Relaxed structures from a DFT study of O on C's site at the Si core of the basal 90° Shockley partial in SiC (P63mc)

They can include metastable forms and reference structures, such as a clean host or a free molecule. Learned potentials proposed many of the starting structures, and made any amorphous part.

The defect in the dipole's cell (C447OSi448, charge -2), relaxed in r2SCAN:
896
Lattice="19.5527 -20.1928 -1.5565 17.7566 20.1928 1.5522 0 0 12.3107" pbc="T T T"
Si 8.97 -2.384 -0.186
C 8.886 -5.506 -0.062
C 26.46 -2.83 -0.054
C 17.589 -17.959 -0.004
Si 19.38 -17.338 -0.001
C 19.467 -15.445 -0.006
Si 15.967 -14.777 -0.001
Si 21.254 -14.826 -0.01
C 15.988 -12.89 -0.006
C 21.296 -12.921 -0.013
Si 14.219 -12.269 -0.006
Si 19.525 -12.288 -0.011
Si 24.86 -12.313 -0.024
C 14.209 -10.396 -0.01
C 19.523 -10.394 -0.013
C 24.864 -10.401 -0.021
Si 12.432 -9.79 -0.01
Si 17.746 -9.764 -0.011
Si 23.079 -9.765 -0.018
Si 28.43 -9.76 -0.025
C 12.409 -7.916 -0.017
C 17.715 -7.871 -0.012
C 23.059 -7.861 -0.019
C 28.434 -7.832 -0.024
Si 8.881 -7.355 -0.033
Si 14.169 -7.281 -0.012
Si 19.484 -7.243 -0.014
Si 24.837 -7.224 -0.023
Si 30.221 -7.192 -0.024
C 14.125 -5.404 -0.01
C 19.427 -5.353 -0.015
C 24.792 -5.331 -0.026
C 30.239 -5.267 -0.025
Si 10.64 -4.886 -0.019
Si 5.404 -4.813 -0.021
Si 15.87 -4.747 -0.01
Si 21.192 -4.712 -0.021
Si 26.575 -4.689 -0.033
Si 32.06 -4.671 -0.016
C 10.649 -3.055 -0.01
C 5.485 -2.928 -0.018
C 15.77 -2.856 -0.004
C 21.076 -2.817 -0.024
C 32.132 -2.76 -0.014
Si 13.986 -2.251 0
Si 3.784 -2.235 0.012
Si 19.261 -2.2 -0.013
Si 24.615 -2.158 -0.032
Si 30.328 -2.077 -0.02
C 13.781 -0.364 0.024
C 19.053 -0.315 -0.008
C 36.008 -0.302 0.005
C 30.584 -0.178 -0.01
C 4.05 -0.347 0.074
Si 5.928 0.247 0.125
Si 11.986 0.232 0.069
Si 27.258 0.196 0.462
Si 9.399 0.209 1.201
C 8.067 -3.028 1.363
Si 27.485 -2.092 1.356
Si 25.13 0.484 1.435
C 8.964 2.097 1.412
C 20.237 -17.978 1.539
C 22.128 -15.465 1.531
C 16.825 -15.42 1.537
Si 23.927 -14.851 1.522
Si 18.602 -14.807 1.533
C 13.339 -12.866 1.537
C 18.638 -12.908 1.53
C 23.964 -12.938 1.519
Si 16.873 -12.274 1.532
Si 22.188 -12.298 1.525
C 11.551 -10.408 1.531
C 16.864 -10.392 1.529
C 22.191 -10.397 1.524
C 27.539 -10.408 1.514
Si 9.774 -9.81 1.527
Si 15.088 -9.773 1.53
Si 20.409 -9.764 1.526
Si 25.758 -9.758 1.517
C 9.762 -7.945 1.513
C 15.06 -7.89 1.526
C 20.383 -7.864 1.525
C 25.753 -7.838 1.516
Si 11.527 -7.325 1.527
Si 16.821 -7.255 1.528
Si 22.158 -7.233 1.521
Si 27.538 -7.188 1.517
C 6.253 -5.459 1.516
C 11.505 -5.464 1.529
C 16.767 -5.37 1.528
C 22.105 -5.338 1.519
C 27.532 -5.271 1.51
Si 8.025 -4.877 1.458
Si 13.238 -4.785 1.528
Si 18.521 -4.727 1.526
Si 23.878 -4.691 1.514
Si 29.342 -4.612 1.516
C 2.882 -2.873 1.543
C 13.165 -2.895 1.539
C 18.408 -2.834 1.527
C 23.76 -2.796 1.512
C 29.372 -2.681 1.515
Si 6.367 -2.356 1.527
Si 11.393 -2.308 1.525
Si 16.607 -2.215 1.537
Si 21.93 -2.183 1.519
Si 33.102 -2.161 1.529
C 21.691 -0.299 1.523
C 33.359 -0.271 1.52
Si 19.894 0.324 1.533
Si 35.164 0.346 1.533
C 14.379 2.18 1.547
C 19.727 2.218 1.539
Si 5.18 2.797 1.542
Si 10.747 2.76 1.514
Si 16.151 2.822 1.542
Si 21.475 2.858 1.539
C 5.254 4.699 1.535
C 10.69 4.663 1.527
C 16.069 4.714 1.54
C 21.402 4.744 1.546
Si 7.059 5.308 1.507
Si 12.469 5.318 1.535
Si 17.84 5.354 1.541
C 7.087 7.231 1.522
C 12.448 7.23 1.537
C 17.8 7.25 1.543
Si 10.657 7.857 1.533
Si 16.014 7.871 1.541
Si 21.346 7.881 1.546
C 10.657 9.776 1.535
C 16.005 9.767 1.541
C 21.33 9.76 1.544
C 26.646 9.771 1.542
Si 14.226 10.408 1.539
Si 19.558 10.394 1.543
Si 24.869 10.377 1.543
C 24.864 12.246 1.536
C 14.245 12.315 1.541
C 19.57 12.285 1.543
Si 16.034 12.934 1.543
Si 21.345 12.896 1.542
C 16.087 14.827 1.548
C 21.385 14.777 1.543
Si 17.884 15.451 1.549
C 11.151 -0.42 1.59
C 1.341 -0.317 1.556
C 16.389 -0.33 1.554
Si 3.148 0.307 1.572
Si 14.567 0.286 1.58
Si 30.047 0.549 1.611
C 3.356 2.194 1.554
C 24.948 2.342 1.557
C 30.149 2.38 1.593
Si 26.711 2.924 1.608
Si 31.911 2.944 1.563
C 26.687 4.804 1.581
C 31.951 4.814 1.558
Si 23.156 5.391 1.554
Si 28.438 5.451 1.559
C 23.123 7.273 1.551
C 28.433 7.319 1.552
Si 26.658 7.908 1.554
C 17.995 17.345 1.558
Si 16.247 18 1.556
C 6.74 -0.523 1.76
O 28.431 0.231 2.054
C 8.273 -0.526 2.472
Si 8.804 -2.355 2.905
Si 8.88 -7.342 3.047
C 8.875 -5.481 3.021
C 24.821 -5.289 3.05
Si 10.614 -4.83 3.049
Si 26.607 -4.605 3.032
C 26.548 -2.654 2.999
Si 24.661 -2.126 3.023
C 24.386 -0.248 3.008
Si 22.548 0.352 3.044
Si 7.939 2.723 2.971
C 7.958 4.645 3.024
C 17.589 -17.96 3.079
Si 19.378 -17.339 3.076
C 19.465 -15.444 3.073
Si 15.972 -14.772 3.077
Si 21.253 -14.823 3.07
C 15.992 -12.887 3.073
C 21.295 -12.919 3.065
Si 14.222 -12.27 3.077
Si 19.524 -12.287 3.069
Si 24.862 -12.313 3.054
C 14.211 -10.398 3.072
C 19.522 -10.394 3.067
C 24.867 -10.399 3.057
Si 12.435 -9.794 3.069
Si 17.745 -9.764 3.069
Si 23.084 -9.758 3.06
Si 28.43 -9.756 3.054
C 12.415 -7.925 3.061
C 17.715 -7.872 3.067
C 23.07 -7.847 3.059
C 28.434 -7.826 3.057
Si 14.171 -7.282 3.064
Si 19.484 -7.242 3.064
Si 24.852 -7.2 3.055
Si 30.222 -7.19 3.059
C 14.128 -5.405 3.063
C 19.427 -5.353 3.064
C 30.241 -5.264 3.062
Si 5.404 -4.819 3.066
Si 15.87 -4.745 3.067
Si 21.192 -4.712 3.06
Si 32.068 -4.68 3.064
C 5.491 -2.943 3.074
C 10.571 -2.937 3.055
C 15.767 -2.852 3.073
C 21.073 -2.82 3.059
C 32.152 -2.783 3.071
Si 3.779 -2.246 3.082
Si 13.977 -2.245 3.083
Si 19.259 -2.2 3.067
Si 30.374 -2.077 3.058
C 3.968 -0.352 3.113
C 13.697 -0.364 3.137
C 19.043 -0.315 3.067
C 35.999 -0.299 3.084
C 30.836 -0.21 3.069
Si 5.758 0.245 3.146
Si 0.504 0.328 3.1
Si 17.244 0.312 3.081
Si 32.591 0.383 3.081
C 6.067 2.133 3.068
C 11.659 2.122 3.084
C 17.069 2.206 3.079
C 22.363 2.242 3.079
C 32.737 2.276 3.096
Si 2.489 2.83 3.095
Si 13.449 2.784 3.087
Si 18.826 2.841 3.076
Si 24.089 2.912 3.096
Si 34.513 2.883 3.092
Si 29.318 3.049 3.13
C 13.377 4.684 3.077
C 18.744 4.73 3.079
C 24.042 4.787 3.101
C 29.32 4.884 3.105
Si 9.759 5.28 3.062
Si 15.157 5.337 3.08
Si 20.505 5.369 3.083
Si 25.796 5.427 3.109
Si 31.096 5.458 3.097
C 9.765 7.211 3.07
C 15.124 7.241 3.079
C 20.466 7.259 3.084
C 25.778 7.299 3.094
Si 7.982 7.863 3.064
Si 13.334 7.864 3.078
Si 18.685 7.877 3.081
Si 24.001 7.894 3.089
Si 29.319 7.921 3.09
C 13.33 9.773 3.078
C 18.672 9.764 3.081
C 23.985 9.763 3.083
Si 11.549 10.427 3.074
Si 16.897 10.401 3.08
Si 22.213 10.385 3.082
C 16.915 12.299 3.081
C 22.215 12.266 3.081
C 11.561 12.353 3.075
Si 18.696 12.919 3.083
Si 23.988 12.866 3.075
Si 13.357 12.962 3.077
C 18.748 14.807 3.086
C 13.398 14.863 3.079
Si 20.533 15.428 3.085
Si 15.21 15.474 3.085
C 15.314 17.371 3.091
Si 18.904 17.983 3.097
Si 11.817 0.222 3.185
C 27.56 2.43 3.21
Si 27.978 0.702 3.643
Si 8.332 0.217 4.295
C 8.053 -3.007 4.496
C 8.793 2.083 4.502
C 20.236 -17.977 4.615
Si 22.043 -17.356 4.616
C 22.128 -15.462 4.606
C 16.82 -15.428 4.616
Si 23.925 -14.852 4.596
Si 18.6 -14.807 4.614
C 13.332 -12.882 4.615
C 18.636 -12.909 4.609
C 23.965 -12.938 4.594
Si 16.87 -12.277 4.613
Si 22.188 -12.296 4.601
C 11.552 -10.408 4.61
C 16.863 -10.392 4.609
C 22.193 -10.394 4.601
C 27.538 -10.407 4.59
Si 9.774 -9.812 4.604
Si 15.088 -9.771 4.609
Si 20.411 -9.761 4.604
Si 25.759 -9.752 4.594
C 9.763 -7.948 4.587
C 15.059 -7.888 4.606
C 20.388 -7.86 4.603
C 25.756 -7.828 4.594
Si 11.526 -7.323 4.592
Si 16.821 -7.254 4.606
Si 22.165 -7.225 4.599
Si 27.537 -7.171 4.592
C 6.253 -5.465 4.598
C 11.503 -5.458 4.582
C 16.766 -5.369 4.606
C 22.117 -5.328 4.597
C 27.524 -5.23 4.591
Si 8.016 -4.868 4.557
Si 13.244 -4.796 4.602
Si 18.521 -4.726 4.604
Si 23.895 -4.673 4.59
Si 29.329 -4.59 4.593
C 2.885 -2.868 4.622
C 13.179 -2.917 4.611
C 18.406 -2.834 4.606
C 23.798 -2.773 4.581
C 29.328 -2.609 4.594
Si 11.412 -2.362 4.625
Si 6.37 -2.296 4.609
Si 16.608 -2.215 4.612
Si 21.942 -2.177 4.591
Si 33.117 -2.165 4.608
Si 27.378 -2.057 4.608
C 1.357 -0.318 4.647
C 16.402 -0.329 4.62
C 21.685 -0.296 4.575
C 33.373 -0.275 4.629
Si 14.592 0.289 4.637
Si 19.888 0.325 4.597
Si 35.171 0.346 4.632
Si 25.113 0.389 4.59
Si 30.042 0.577 4.565
C 3.369 2.189 4.638
C 14.395 2.183 4.62
C 19.722 2.219 4.613
C 24.968 2.287 4.637
Si 10.677 2.687 4.595
Si 5.2 2.784 4.632
Si 16.159 2.825 4.618
Si 21.467 2.861 4.614
Si 31.931 2.962 4.642
C 10.657 4.623 4.607
C 5.261 4.689 4.615
C 16.074 4.716 4.617
C 21.399 4.747 4.622
C 31.962 4.829 4.633
Si 7.066 5.295 4.584
Si 12.452 5.299 4.614
Si 17.843 5.356 4.618
Si 23.15 5.406 4.629
C 7.089 7.224 4.6
C 12.44 7.219 4.614
C 17.802 7.252 4.62
C 23.121 7.283 4.628
C 28.433 7.326 4.635
Si 10.655 7.858 4.609
Si 16.015 7.872 4.618
Si 21.344 7.885 4.623
Si 26.656 7.91 4.634
C 10.656 9.778 4.611
C 16.006 9.768 4.618
C 21.328 9.763 4.621
C 26.644 9.771 4.62
Si 14.226 10.41 4.615
Si 19.557 10.395 4.621
Si 24.869 10.381 4.62
C 14.245 12.318 4.615
C 19.568 12.284 4.621
C 24.865 12.251 4.614
Si 16.035 12.935 4.619
Si 21.343 12.896 4.62
C 16.087 14.828 4.622
C 21.384 14.776 4.622
Si 17.884 15.453 4.625
C 17.996 17.35 4.634
Si 16.245 18.001 4.632
C 6.588 -0.403 4.689
Si 3.174 0.301 4.669
C 30.184 2.429 4.655
Si 26.669 3.006 4.708
C 26.668 4.854 4.67
Si 28.436 5.462 4.651
C 11.021 -0.533 4.835
C 26.893 -0.224 4.775
C 9.478 -0.553 5.512
Si 8.97 -2.384 5.97
Si 21.253 -14.826 6.146
C 15.981 -12.9 6.149
C 21.296 -12.92 6.142
Si 19.524 -12.288 6.146
Si 24.861 -12.311 6.131
C 14.208 -10.398 6.147
C 19.523 -10.394 6.143
C 24.866 -10.397 6.133
Si 12.432 -9.79 6.147
Si 17.746 -9.764 6.146
Si 23.084 -9.756 6.138
Si 28.43 -9.758 6.128
C 12.409 -7.916 6.139
C 17.716 -7.871 6.144
C 23.071 -7.845 6.137
C 28.436 -7.828 6.127
Si 8.881 -7.355 6.123
Si 14.168 -7.281 6.144
Si 19.486 -7.241 6.142
Si 24.853 -7.199 6.133
Si 30.227 -7.199 6.125
C 8.886 -5.506 6.093
C 14.125 -5.404 6.145
C 19.429 -5.351 6.141
C 24.823 -5.287 6.133
C 30.252 -5.281 6.119
Si 10.64 -4.886 6.136
Si 5.404 -4.813 6.135
Si 15.87 -4.746 6.146
Si 21.194 -4.708 6.135
Si 32.073 -4.684 6.137
C 10.649 -3.055 6.145
C 5.485 -2.928 6.138
C 21.078 -2.814 6.132
C 32.158 -2.779 6.138
Si 19.26 -2.198 6.142
Si 24.637 -2.121 6.144
Si 30.374 -2.1 6.127
C 19.05 -0.313 6.148
C 24.234 -0.263 6.093
C 30.682 -0.212 6.13
Si 22.487 0.346 6.122
C 11.685 2.124 6.139
Si 7.947 2.722 6.09
C 7.961 4.647 6.123
Si 9.76 5.286 6.141
C 9.765 7.214 6.147
Si 7.983 7.864 6.141
Si 11.551 10.422 6.149
C 11.566 12.343 6.148
C 17.589 -17.963 6.155
Si 19.38 -17.339 6.157
C 19.466 -15.446 6.151
Si 15.954 -14.792 6.154
Si 14.217 -12.273 6.152
Si 26.612 -4.614 6.154
C 15.77 -2.855 6.152
C 26.561 -2.68 6.19
Si 13.985 -2.251 6.156
Si 3.783 -2.235 6.168
C 13.781 -0.364 6.18
C 4.049 -0.347 6.23
C 36.013 -0.304 6.163
Si 11.986 0.232 6.224
Si 0.499 0.328 6.174
Si 17.238 0.311 6.162
Si 32.526 0.381 6.156
C 6.099 2.14 6.184
C 17.067 2.205 6.159
C 22.348 2.243 6.151
C 32.719 2.264 6.176
C 27.527 2.356 6.241
Si 13.461 2.797 6.15
Si 18.826 2.839 6.156
Si 24.07 2.928 6.16
Si 34.499 2.872 6.172
Si 29.286 2.963 6.202
C 13.383 4.691 6.152
C 18.744 4.728 6.158
C 24.034 4.798 6.166
C 29.303 4.832 6.186
Si 15.16 5.34 6.154
Si 20.506 5.368 6.162
Si 25.787 5.447 6.2
Si 31.078 5.431 6.173
C 15.126 7.243 6.156
C 20.467 7.258 6.163
C 25.773 7.312 6.18
Si 13.335 7.864 6.152
Si 18.686 7.877 6.16
Si 23.997 7.899 6.169
Si 29.319 7.923 6.171
C 13.332 9.771 6.152
C 18.672 9.764 6.159
C 23.983 9.766 6.16
Si 16.897 10.401 6.158
Si 22.211 10.387 6.16
C 16.914 12.299 6.159
C 22.214 12.266 6.159
Si 18.696 12.919 6.16
Si 23.988 12.863 6.154
Si 13.361 12.957 6.155
C 18.748 14.808 6.163
C 13.405 14.857 6.157
Si 20.533 15.43 6.164
Si 15.215 15.471 6.162
C 15.323 17.367 6.168
Si 18.907 17.983 6.177
Si 5.927 0.247 6.28
Si 27.171 0.535 6.533
Si 9.399 0.209 7.356
C 8.067 -3.029 7.518
Si 8.025 -4.877 7.613
Si 25.074 0.523 7.557
C 8.965 2.098 7.567
C 20.237 -17.98 7.695
C 22.128 -15.466 7.686
C 16.817 -15.428 7.691
Si 23.927 -14.851 7.677
Si 18.596 -14.811 7.687
C 13.334 -12.881 7.691
C 18.635 -12.911 7.684
C 23.964 -12.938 7.673
Si 16.868 -12.281 7.686
Si 22.188 -12.297 7.679
C 11.551 -10.412 7.688
C 16.863 -10.395 7.684
C 22.192 -10.394 7.677
C 27.54 -10.409 7.667
Si 9.775 -9.811 7.685
Si 15.088 -9.775 7.686
Si 20.41 -9.762 7.681
Si 25.759 -9.757 7.671
C 9.762 -7.946 7.669
C 15.06 -7.891 7.682
C 20.386 -7.862 7.68
C 25.756 -7.835 7.671
Si 11.527 -7.325 7.683
Si 16.821 -7.255 7.682
Si 22.162 -7.229 7.676
Si 27.543 -7.19 7.67
C 6.253 -5.46 7.672
C 11.505 -5.464 7.684
C 16.766 -5.37 7.683
C 22.11 -5.333 7.674
C 27.549 -5.272 7.67
Si 13.238 -4.785 7.683
Si 18.52 -4.726 7.68
Si 23.884 -4.68 7.67
Si 29.375 -4.655 7.673
C 2.882 -2.873 7.699
C 13.164 -2.895 7.694
C 18.406 -2.833 7.682
C 23.766 -2.787 7.665
C 29.448 -2.758 7.677
Si 6.367 -2.357 7.683
Si 11.393 -2.308 7.68
Si 16.606 -2.215 7.692
Si 21.931 -2.179 7.674
Si 33.112 -2.169 7.688
Si 27.653 -2.097 7.723
C 11.151 -0.42 7.746
C 1.34 -0.318 7.714
C 16.389 -0.329 7.711
C 21.687 -0.296 7.677
C 33.37 -0.28 7.683
Si 3.148 0.306 7.729
Si 14.567 0.287 7.736
Si 19.891 0.326 7.689
Si 35.167 0.342 7.694
Si 29.936 0.402 7.711
C 3.356 2.193 7.71
C 14.379 2.18 7.702
C 19.726 2.22 7.695
C 30.095 2.294 7.732
C 24.918 2.377 7.71
Si 5.18 2.797 7.698
Si 10.747 2.76 7.669
Si 16.152 2.822 7.698
Si 21.473 2.86 7.697
Si 31.872 2.899 7.714
C 5.255 4.699 7.691
C 10.69 4.664 7.682
C 16.07 4.714 7.696
C 21.402 4.745 7.703
C 26.674 4.84 7.743
C 31.933 4.786 7.71
Si 7.059 5.308 7.662
Si 12.469 5.319 7.691
Si 17.841 5.354 7.697
Si 23.154 5.396 7.715
Si 28.435 5.457 7.72
C 7.087 7.231 7.676
C 12.448 7.231 7.692
C 17.801 7.25 7.698
C 23.123 7.276 7.709
C 28.432 7.322 7.709
Si 10.657 7.858 7.687
Si 16.014 7.871 7.696
Si 21.346 7.882 7.703
Si 26.656 7.91 7.716
C 10.657 9.778 7.688
C 16.005 9.767 7.696
C 21.329 9.761 7.699
C 26.645 9.772 7.701
Si 14.226 10.407 7.693
Si 19.558 10.395 7.699
Si 24.868 10.378 7.699
C 24.864 12.246 7.692
C 14.245 12.314 7.694
C 19.569 12.285 7.699
Si 16.034 12.933 7.698
Si 21.344 12.897 7.698
C 16.088 14.825 7.701
C 21.385 14.778 7.699
Si 17.884 15.451 7.704
C 17.997 17.344 7.712
Si 16.249 17.999 7.711
Si 26.672 2.982 7.778
C 6.74 -0.523 7.916
C 28.164 -0.244 7.886
C 8.273 -0.526 8.627
Si 8.804 -2.355 9.06
C 24.393 -0.247 9.148
Si 7.939 2.723 9.126
C 17.581 -17.961 9.231
Si 19.373 -17.34 9.229
C 19.463 -15.446 9.227
Si 15.963 -14.781 9.23
Si 21.251 -14.824 9.224
C 15.988 -12.894 9.228
C 21.294 -12.92 9.218
Si 14.218 -12.277 9.23
Si 19.523 -12.288 9.222
Si 24.862 -12.314 9.209
C 14.21 -10.402 9.226
C 19.522 -10.395 9.22
C 24.867 -10.402 9.21
Si 12.435 -9.796 9.225
Si 17.745 -9.765 9.222
Si 23.083 -9.761 9.215
Si 28.431 -9.763 9.207
C 12.415 -7.927 9.217
C 17.715 -7.873 9.221
C 23.068 -7.85 9.214
C 28.438 -7.839 9.208
Si 8.88 -7.342 9.203
Si 14.171 -7.282 9.219
Si 19.483 -7.243 9.218
Si 24.85 -7.208 9.211
Si 30.226 -7.203 9.218
C 8.875 -5.482 9.176
C 14.128 -5.405 9.218
C 19.426 -5.354 9.218
C 24.819 -5.3 9.204
C 30.252 -5.287 9.227
Si 5.404 -4.819 9.221
Si 10.614 -4.83 9.205
Si 15.869 -4.745 9.222
Si 21.189 -4.712 9.213
Si 32.076 -4.692 9.224
Si 26.609 -4.637 9.194
C 5.49 -2.943 9.229
C 10.571 -2.937 9.21
C 15.767 -2.852 9.229
C 21.068 -2.819 9.21
C 32.17 -2.798 9.235
C 26.554 -2.713 9.168
Si 3.779 -2.246 9.238
Si 13.977 -2.245 9.238
Si 19.257 -2.2 9.22
Si 24.668 -2.13 9.173
Si 30.397 -2.109 9.228
C 19.046 -0.315 9.225
C 35.996 -0.301 9.246
C 30.814 -0.245 9.207
Si 17.246 0.312 9.238
Si 22.552 0.351 9.198
Si 32.559 0.369 9.226
C 6.067 2.132 9.223
C 11.659 2.122 9.239
C 17.07 2.206 9.235
C 22.36 2.24 9.237
C 32.719 2.26 9.246
Si 13.449 2.784 9.242
Si 18.827 2.841 9.233
Si 34.497 2.876 9.244
C 7.958 4.645 9.179
C 13.378 4.684 9.232
C 18.745 4.729 9.236
Si 9.759 5.28 9.217
Si 15.158 5.337 9.235
Si 20.506 5.368 9.241
Si 31.082 5.436 9.249
C 9.765 7.211 9.225
C 15.125 7.241 9.235
C 20.466 7.258 9.241
Si 7.983 7.863 9.218
Si 13.335 7.864 9.233
Si 18.685 7.876 9.237
Si 24.001 7.891 9.249
Si 29.318 7.915 9.248
C 13.331 9.772 9.233
C 18.672 9.764 9.237
C 23.986 9.761 9.239
Si 11.55 10.424 9.229
Si 16.896 10.401 9.236
Si 22.213 10.385 9.238
C 11.563 12.348 9.229
C 16.914 12.299 9.237
C 22.215 12.265 9.236
Si 18.695 12.918 9.239
Si 23.988 12.865 9.231
Si 13.359 12.956 9.232
C 18.747 14.806 9.242
C 13.403 14.855 9.235
Si 20.533 15.427 9.241
Si 15.214 15.47 9.241
C 15.321 17.366 9.247
C 3.969 -0.352 9.269
C 13.697 -0.364 9.292
Si 5.758 0.244 9.302
Si 11.817 0.222 9.34
Si 0.502 0.326 9.258
C 27.537 2.358 9.317
Si 2.489 2.829 9.251
Si 24.084 2.915 9.266
Si 29.284 2.993 9.266
C 24.04 4.789 9.265
C 29.309 4.848 9.252
Si 25.797 5.418 9.286
C 25.778 7.293 9.261
Si 18.904 17.983 9.253
Si 27.865 0.539 9.607
Si 8.332 0.217 10.45
C 23.964 -12.939 10.749
C 27.539 -10.41 10.745
Si 25.758 -9.76 10.748
C 9.764 -7.948 10.741
C 25.752 -7.841 10.749
Si 11.526 -7.323 10.746
Si 27.539 -7.195 10.743
C 11.503 -5.458 10.737
C 22.109 -5.335 10.75
C 27.526 -5.277 10.739
Si 8.016 -4.868 10.712
Si 23.884 -4.687 10.74
C 8.053 -3.007 10.651
C 23.777 -2.784 10.719
Si 21.937 -2.181 10.74
C 21.7 -0.299 10.735
Si 25.126 0.366 10.75
Si 29.948 0.55 10.657
C 8.794 2.083 10.657
Si 7.066 5.294 10.739
C 20.234 -17.976 10.768
Si 22.042 -17.356 10.77
C 22.127 -15.462 10.76
C 16.819 -15.426 10.77
Si 23.924 -14.853 10.751
Si 18.6 -14.807 10.767
C 13.331 -12.887 10.77
C 18.637 -12.909 10.763
Si 16.871 -12.276 10.765
Si 22.188 -12.299 10.755
C 11.552 -10.412 10.764
C 16.864 -10.392 10.762
C 22.19 -10.399 10.754
Si 9.775 -9.812 10.758
Si 15.088 -9.772 10.762
Si 20.409 -9.764 10.758
C 15.059 -7.888 10.76
C 20.384 -7.863 10.757
Si 16.82 -7.255 10.76
Si 22.16 -7.231 10.754
C 6.254 -5.466 10.753
C 16.766 -5.37 10.76
Si 13.244 -4.796 10.757
Si 18.52 -4.726 10.758
Si 29.323 -4.605 10.75
C 2.885 -2.868 10.778
C 13.179 -2.917 10.766
C 18.406 -2.834 10.76
C 29.311 -2.628 10.75
Si 11.412 -2.362 10.78
Si 6.371 -2.296 10.764
Si 16.608 -2.216 10.767
Si 33.109 -2.165 10.771
Si 27.334 -2.104 10.766
C 6.588 -0.403 10.844
C 1.357 -0.319 10.803
C 16.402 -0.33 10.775
C 33.345 -0.274 10.786
Si 3.174 0.301 10.825
Si 14.592 0.289 10.792
Si 19.896 0.324 10.756
Si 35.155 0.346 10.788
C 3.369 2.189 10.793
C 14.395 2.183 10.775
C 19.724 2.218 10.771
C 24.971 2.264 10.794
C 30.153 2.393 10.792
Si 10.677 2.687 10.75
Si 5.2 2.784 10.787
Si 16.159 2.825 10.774
Si 21.471 2.856 10.775
Si 31.904 2.943 10.786
C 10.657 4.623 10.762
C 5.261 4.689 10.77
C 16.073 4.716 10.773
C 21.4 4.744 10.78
C 26.683 4.788 10.831
C 31.951 4.814 10.786
Si 12.452 5.298 10.769
Si 17.842 5.355 10.774
Si 23.151 5.401 10.792
Si 28.437 5.434 10.804
C 7.089 7.223 10.754
C 12.441 7.218 10.769
C 17.802 7.251 10.776
C 23.12 7.279 10.787
C 28.432 7.307 10.788
Si 10.656 7.857 10.765
Si 16.015 7.872 10.773
Si 21.344 7.883 10.78
Si 26.659 7.903 10.793
C 10.658 9.775 10.767
C 16.005 9.768 10.774
C 21.329 9.761 10.777
C 26.646 9.766 10.777
Si 14.226 10.409 10.772
Si 19.557 10.394 10.776
Si 24.871 10.378 10.776
C 24.866 12.249 10.769
C 14.244 12.317 10.774
C 19.568 12.284 10.777
Si 16.034 12.934 10.776
Si 21.344 12.895 10.776
C 16.087 14.827 10.78
C 21.384 14.775 10.777
Si 17.884 15.453 10.782
C 17.995 17.349 10.791
Si 16.244 18 10.791
C 26.852 -0.287 10.906
Si 26.704 2.902 10.877
C 11.021 -0.533 10.99
C 9.478 -0.553 11.667
Si 7.947 2.722 12.245
C 24.266 -0.281 12.268
Si 0.496 0.328 12.328
Si 17.24 0.31 12.317
Si 22.51 0.339 12.287
Si 32.497 0.395 12.308
C 6.099 2.14 12.339
C 11.684 2.124 12.295
C 17.067 2.204 12.315
C 22.359 2.236 12.311
C 32.711 2.274 12.327
Si 13.461 2.797 12.306
Si 18.826 2.838 12.312
Si 24.089 2.906 12.319
Si 34.496 2.874 12.322
C 7.961 4.646 12.279
C 13.383 4.691 12.308
C 18.743 4.727 12.314
C 24.041 4.782 12.325
C 29.304 4.813 12.339
Si 9.76 5.285 12.296
Si 15.16 5.34 12.309
Si 20.505 5.367 12.318
Si 31.077 5.425 12.326
C 9.766 7.213 12.302
C 15.126 7.242 12.311
C 20.466 7.257 12.318
C 25.778 7.291 12.332
Si 7.983 7.862 12.296
Si 13.335 7.863 12.307
Si 18.685 7.876 12.315
Si 24.002 7.891 12.324
Si 29.318 7.916 12.323
C 13.332 9.77 12.309
C 18.672 9.764 12.315
C 23.986 9.76 12.316
Si 11.551 10.421 12.308
Si 16.896 10.401 12.314
Si 22.213 10.384 12.315
C 11.565 12.341 12.311
C 16.914 12.299 12.315
C 22.216 12.264 12.314
Si 18.696 12.919 12.316
Si 23.989 12.862 12.309
Si 13.36 12.957 12.315
C 18.747 14.807 12.319
C 13.404 14.857 12.321
Si 20.533 15.429 12.319
Si 15.213 15.472 12.321
C 15.319 17.369 12.329
Si 18.906 17.983 12.334
C 27.573 2.2 12.427
Si 29.284 2.934 12.351
Si 25.8 5.415 12.351
